Relaxed structures from a DFT study of PF2 adsorbed on Si-terminated tetragonal MoSi2(112)

They can include metastable forms and reference structures, such as a clean host or a free molecule. Learned potentials proposed many of the starting structures, and made any amorphous part.

A slab (F2Mo24PSi60), relaxed in rev-vdW-DF2 with the first 48 atoms held:
87
Lattice="12.8556 0 0 -3.222 9.6417 0 0 0 25" pbc="T T F"
Si 3.178 3.18 6
Si 9.606 3.18 6
Si -0.039 6.394 6
Si 6.389 6.394 6
Si 3.172 9.608 6
Si 9.6 9.608 6
Si 5.609 2.397 6.673
Si 12.036 2.397 6.673
Si 2.392 5.611 6.673
Si 8.82 5.611 6.673
Si -0.825 8.825 6.673
Si 5.603 8.825 6.673
Mo 1.581 1.583 7.321
Mo 8.009 1.583 7.321
Mo 4.793 4.797 7.321
Mo 11.22 4.797 7.321
Mo 1.576 8.011 7.321
Mo 8.004 8.011 7.321
Si 3.982 0.769 7.968
Si 10.41 0.769 7.968
Si 0.765 3.983 7.968
Si 7.193 3.983 7.968
Si 3.977 7.197 7.968
Si 10.404 7.197 7.968
Si 3.196 3.199 8.641
Si 9.624 3.199 8.641
Si -0.02 6.413 8.641
Si 6.407 6.413 8.641
Si 3.191 9.627 8.641
Si 9.619 9.627 8.641
Mo 5.597 2.385 9.289
Mo 12.024 2.385 9.289
Mo 2.38 5.599 9.289
Mo 8.808 5.599 9.289
Mo -0.836 8.813 9.289
Mo 5.591 8.813 9.289
Si 1.57 1.571 9.937
Si 7.997 1.571 9.937
Si 4.781 4.785 9.937
Si 11.209 4.785 9.937
Si 1.564 7.999 9.937
Si 7.992 7.999 9.937
Si 4 0.787 10.609
Si 10.428 0.787 10.609
Si 0.784 4.001 10.609
Si 7.212 4.001 10.609
Si 3.995 7.215 10.609
Si 10.423 7.215 10.609
Mo 3.181 3.191 11.263
Mo 9.627 3.188 11.288
Mo -0.03 6.397 11.258
Mo 6.419 6.418 11.326
Mo 3.176 9.619 11.263
Mo 9.61 9.618 11.265
Si -0.819 8.832 11.844
Si 5.605 2.393 11.855
Si 12.035 2.387 11.857
Si 2.383 5.61 11.852
Si 8.805 5.624 11.894
Si 5.609 8.822 11.859
Si -1.586 4.785 12.635
Si 1.582 1.574 12.717
Si 7.974 1.583 12.693
Si 4.745 4.76 12.69
Si 1.561 8.004 12.726
Si 8.036 8.031 12.679
Mo 4.016 0.812 13.181
Mo 10.448 0.8 13.175
Mo 0.798 4.022 13.176
Mo 7.223 4.017 13.17
Mo -2.389 7.229 13.153
Mo 4.004 7.243 13.167
Si 6.348 0.013 13.861
Si 9.594 3.083 13.884
Si 3.165 3.209 13.873
Si 6.22 6.325 13.882
Si -0.026 6.4 13.854
Si 9.622 9.577 13.865
Si -0.626 2.308 14.345
Si 5.567 2.567 14.349
Si -0.752 8.84 14.327
Si 5.442 9.097 14.328
Si 9.273 5.374 14.364
Si 2.395 5.715 14.354
P 7.63 6.255 15.645
F 7.913 7.482 16.649
F 6.926 5.329 16.743

A slab (F2Mo24PSi60), relaxed in rev-vdW-DF2 with the first 48 atoms held:
87
Lattice="12.8556 0 0 -3.222 9.6417 0 0 0 25" pbc="T T F"
Si 3.178 3.18 6
Si 9.606 3.18 6
Si -0.039 6.394 6
Si 6.389 6.394 6
Si 3.172 9.608 6
Si 9.6 9.608 6
Si 5.609 2.397 6.673
Si 12.036 2.397 6.673
Si 2.392 5.611 6.673
Si 8.82 5.611 6.673
Si -0.825 8.825 6.673
Si 5.603 8.825 6.673
Mo 1.581 1.583 7.321
Mo 8.009 1.583 7.321
Mo 4.793 4.797 7.321
Mo 11.22 4.797 7.321
Mo 1.576 8.011 7.321
Mo 8.004 8.011 7.321
Si 3.982 0.769 7.968
Si 10.41 0.769 7.968
Si 0.765 3.983 7.968
Si 7.193 3.983 7.968
Si 3.977 7.197 7.968
Si 10.404 7.197 7.968
Si 3.196 3.199 8.641
Si 9.624 3.199 8.641
Si -0.02 6.413 8.641
Si 6.407 6.413 8.641
Si 3.191 9.627 8.641
Si 9.619 9.627 8.641
Mo 5.597 2.385 9.289
Mo 12.024 2.385 9.289
Mo 2.38 5.599 9.289
Mo 8.808 5.599 9.289
Mo -0.836 8.813 9.289
Mo 5.591 8.813 9.289
Si 1.57 1.571 9.937
Si 7.997 1.571 9.937
Si 4.781 4.785 9.937
Si 11.209 4.785 9.937
Si 1.564 7.999 9.937
Si 7.992 7.999 9.937
Si 4 0.787 10.609
Si 10.428 0.787 10.609
Si 0.784 4.001 10.609
Si 7.212 4.001 10.609
Si 3.995 7.215 10.609
Si 10.423 7.215 10.609
Mo 3.186 3.184 11.261
Mo 9.621 3.176 11.268
Mo -0.031 6.401 11.265
Mo 6.402 6.415 11.278
Mo 3.188 9.615 11.268
Mo 9.6 9.621 11.291
Si 2.388 5.612 11.842
Si 5.613 2.397 11.856
Si 12.022 2.421 11.857
Si 8.827 5.607 11.865
Si -0.828 8.825 11.862
Si 5.603 8.834 11.877
Si 1.632 1.577 12.668
Si 8.009 1.558 12.745
Si 4.796 4.768 12.723
Si 11.245 4.788 12.733
Si 1.58 7.993 12.719
Si 8.003 7.993 12.715
Mo 4.025 0.811 13.175
Mo 0.833 4.042 13.168
Mo 7.241 4.011 13.169
Mo -2.412 7.235 13.177
Mo 3.988 7.217 13.151
Mo 10.462 0.84 13.275
Si 9.659 3.198 13.83
Si 3.238 3.15 13.864
Si 0.002 6.348 13.868
Si 6.45 6.298 13.856
Si 9.662 9.528 13.875
Si 3.203 9.576 13.863
Si -0.353 2.221 14.3
Si 2.634 5.503 14.325
Si -0.52 8.676 14.345
Si 5.826 2.308 14.355
Si 9.065 5.505 14.378
Si 5.723 8.479 14.407
P 9.939 0.4 15.542
F 9.025 1.332 16.466
F 10.986 0 16.689

A slab (F2Mo24PSi60), relaxed in rev-vdW-DF2 with the first 48 atoms held:
87
Lattice="12.8556 0 0 -3.222 9.6417 0 0 0 25" pbc="T T F"
Si 3.178 3.18 6
Si 9.606 3.18 6
Si -0.039 6.394 6
Si 6.389 6.394 6
Si 3.172 9.608 6
Si 9.6 9.608 6
Si 5.609 2.397 6.673
Si 12.036 2.397 6.673
Si 2.392 5.611 6.673
Si 8.82 5.611 6.673
Si -0.825 8.825 6.673
Si 5.603 8.825 6.673
Mo 1.581 1.583 7.321
Mo 8.009 1.583 7.321
Mo 4.793 4.797 7.321
Mo 11.22 4.797 7.321
Mo 1.576 8.011 7.321
Mo 8.004 8.011 7.321
Si 3.982 0.769 7.968
Si 10.41 0.769 7.968
Si 0.765 3.983 7.968
Si 7.193 3.983 7.968
Si 3.977 7.197 7.968
Si 10.404 7.197 7.968
Si 3.196 3.199 8.641
Si 9.624 3.199 8.641
Si -0.02 6.413 8.641
Si 6.407 6.413 8.641
Si 3.191 9.627 8.641
Si 9.619 9.627 8.641
Mo 5.597 2.385 9.289
Mo 12.024 2.385 9.289
Mo 2.38 5.599 9.289
Mo 8.808 5.599 9.289
Mo -0.836 8.813 9.289
Mo 5.591 8.813 9.289
Si 1.57 1.571 9.937
Si 7.997 1.571 9.937
Si 4.781 4.785 9.937
Si 11.209 4.785 9.937
Si 1.564 7.999 9.937
Si 7.992 7.999 9.937
Si 4 0.787 10.609
Si 10.428 0.787 10.609
Si 0.784 4.001 10.609
Si 7.212 4.001 10.609
Si 3.995 7.215 10.609
Si 10.423 7.215 10.609
Mo 3.184 3.191 11.264
Mo 9.61 3.199 11.283
Mo -0.024 6.399 11.258
Mo 6.407 6.386 11.269
Mo 3.183 9.626 11.265
Mo 9.608 9.614 11.268
Si 5.597 2.405 11.844
Si -0.822 8.832 11.849
Si 12.036 2.389 11.856
Si 2.39 5.618 11.852
Si 8.813 5.615 11.933
Si 5.612 8.823 11.859
Si -1.578 4.812 12.598
Si 1.585 1.56 12.725
Si 8.016 1.568 12.729
Si 4.781 4.796 12.747
Si 1.577 7.996 12.737
Si 8.027 8 12.735
Mo 4.004 0.8 13.151
Mo 10.455 0.81 13.176
Mo 0.799 4.023 13.174
Mo -2.383 7.233 13.164
Mo 4.008 7.24 13.164
Mo 7.211 4.026 13.281
Si 9.659 3.141 13.838
Si 6.407 6.437 13.823
Si 3.203 3.175 13.86
Si -0.002 6.365 13.863
Si 9.639 9.544 13.879
Si 3.218 9.584 13.862
Si -0.533 2.241 14.333
Si 5.699 2.269 14.304
Si 2.55 5.57 14.347
Si -0.613 8.738 14.329
Si 5.748 8.801 14.367
Si 9.44 5.459 14.562
P 7.688 4.507 15.575
F 8.114 3.352 16.617
F 6.709 5.25 16.61

A slab (F2Mo24PSi60), relaxed in rev-vdW-DF2 with the first 48 atoms held:
87
Lattice="12.8556 0 0 -3.222 9.6417 0 0 0 25" pbc="T T F"
Si 3.178 3.18 6
Si 9.606 3.18 6
Si -0.039 6.394 6
Si 6.389 6.394 6
Si 3.172 9.608 6
Si 9.6 9.608 6
Si 5.609 2.397 6.673
Si 12.036 2.397 6.673
Si 2.392 5.611 6.673
Si 8.82 5.611 6.673
Si -0.825 8.825 6.673
Si 5.603 8.825 6.673
Mo 1.581 1.583 7.321
Mo 8.009 1.583 7.321
Mo 4.793 4.797 7.321
Mo 11.22 4.797 7.321
Mo 1.576 8.011 7.321
Mo 8.004 8.011 7.321
Si 3.982 0.769 7.968
Si 10.41 0.769 7.968
Si 0.765 3.983 7.968
Si 7.193 3.983 7.968
Si 3.977 7.197 7.968
Si 10.404 7.197 7.968
Si 3.196 3.199 8.641
Si 9.624 3.199 8.641
Si -0.02 6.413 8.641
Si 6.407 6.413 8.641
Si 3.191 9.627 8.641
Si 9.619 9.627 8.641
Mo 5.597 2.385 9.289
Mo 12.024 2.385 9.289
Mo 2.38 5.599 9.289
Mo 8.808 5.599 9.289
Mo -0.836 8.813 9.289
Mo 5.591 8.813 9.289
Si 1.57 1.571 9.937
Si 7.997 1.571 9.937
Si 4.781 4.785 9.937
Si 11.209 4.785 9.937
Si 1.564 7.999 9.937
Si 7.992 7.999 9.937
Si 4 0.787 10.609
Si 10.428 0.787 10.609
Si 0.784 4.001 10.609
Si 7.212 4.001 10.609
Si 3.995 7.215 10.609
Si 10.423 7.215 10.609
Mo 6.395 6.399 11.216
Mo 3.193 3.195 11.266
Mo 9.612 3.189 11.267
Mo -0.028 6.404 11.261
Mo 3.186 9.619 11.27
Mo 9.613 9.622 11.261
Si 5.618 2.398 11.846
Si 12.043 2.406 11.848
Si 2.377 5.639 11.848
Si -0.817 8.83 11.85
Si 8.843 5.595 11.854
Si 5.597 8.837 11.857
Si 1.577 1.587 12.737
Si 4.768 4.749 12.692
Si 8 7.998 12.67
Si 8.035 1.56 12.755
Si 11.205 4.8 12.793
Si 1.569 8.007 12.767
Mo 4.018 0.81 13.165
Mo 10.458 0.78 13.161
Mo 0.807 4.028 13.169
Mo 7.245 4.041 13.199
Mo 4.039 7.248 13.199
Mo 10.422 7.239 13.158
Si 6.319 6.314 13.698
Si 3.201 3.133 13.883
Si 9.614 3.188 13.873
Si -0.02 6.405 13.858
Si 3.206 9.582 13.876
Si 9.625 9.64 13.862
Si 5.829 2.302 14.311
Si -0.806 2.468 14.316
Si 2.627 5.501 14.31
Si -0.796 8.873 14.32
Si 8.686 5.96 14.482
Si 6.007 8.655 14.498
P 7.401 7.358 15.97
F 6.505 6.47 16.959
F 8.234 8.173 17.08

A slab (F2Mo24PSi60), relaxed in rev-vdW-DF2 with the first 48 atoms held:
87
Lattice="12.8556 0 0 -3.222 9.6417 0 0 0 25" pbc="T T F"
Si 3.178 3.18 6
Si 9.606 3.18 6
Si -0.039 6.394 6
Si 6.389 6.394 6
Si 3.172 9.608 6
Si 9.6 9.608 6
Si 5.609 2.397 6.673
Si 12.036 2.397 6.673
Si 2.392 5.611 6.673
Si 8.82 5.611 6.673
Si -0.825 8.825 6.673
Si 5.603 8.825 6.673
Mo 1.581 1.583 7.321
Mo 8.009 1.583 7.321
Mo 4.793 4.797 7.321
Mo 11.22 4.797 7.321
Mo 1.576 8.011 7.321
Mo 8.004 8.011 7.321
Si 3.982 0.769 7.968
Si 10.41 0.769 7.968
Si 0.765 3.983 7.968
Si 7.193 3.983 7.968
Si 3.977 7.197 7.968
Si 10.404 7.197 7.968
Si 3.196 3.199 8.641
Si 9.624 3.199 8.641
Si -0.02 6.413 8.641
Si 6.407 6.413 8.641
Si 3.191 9.627 8.641
Si 9.619 9.627 8.641
Mo 5.597 2.385 9.289
Mo 12.024 2.385 9.289
Mo 2.38 5.599 9.289
Mo 8.808 5.599 9.289
Mo -0.836 8.813 9.289
Mo 5.591 8.813 9.289
Si 1.57 1.571 9.937
Si 7.997 1.571 9.937
Si 4.781 4.785 9.937
Si 11.209 4.785 9.937
Si 1.564 7.999 9.937
Si 7.992 7.999 9.937
Si 4 0.787 10.609
Si 10.428 0.787 10.609
Si 0.784 4.001 10.609
Si 7.212 4.001 10.609
Si 3.995 7.215 10.609
Si 10.423 7.215 10.609
Mo 3.191 3.192 11.267
Mo 9.614 3.189 11.263
Mo -0.027 6.404 11.266
Mo 6.409 6.4 11.256
Mo 3.18 9.623 11.26
Mo 9.613 9.618 11.262
Si 5.605 2.405 11.846
Si 12.032 2.403 11.847
Si 8.816 5.619 11.847
Si -0.825 8.832 11.846
Si 5.608 8.83 11.844
Si 2.396 5.612 11.862
Si 1.593 1.569 12.725
Si 8.017 1.566 12.724
Si 4.796 4.798 12.74
Si 11.229 4.782 12.729
Si 1.594 7.994 12.733
Si 8.012 7.997 12.733
Mo 4.019 7.23 13.14
Mo 4.023 0.81 13.174
Mo 10.45 0.806 13.174
Mo 0.798 4.014 13.161
Mo 7.23 4.018 13.169
Mo -2.407 7.234 13.168
Si 9.644 3.143 13.862
Si 3.188 3.165 13.864
Si 0.016 6.346 13.866
Si 6.421 6.36 13.862
Si 3.212 9.557 13.866
Si 9.641 9.571 13.86
Si -0.584 2.293 14.315
Si 5.827 2.288 14.311
Si 9.038 5.508 14.314
Si -0.599 8.717 14.311
Si 5.77 8.731 14.308
Si 2.599 5.52 14.429
P 2.52 5.374 16.77
F 4.054 5.796 17.077
F 1.828 6.805 17.09
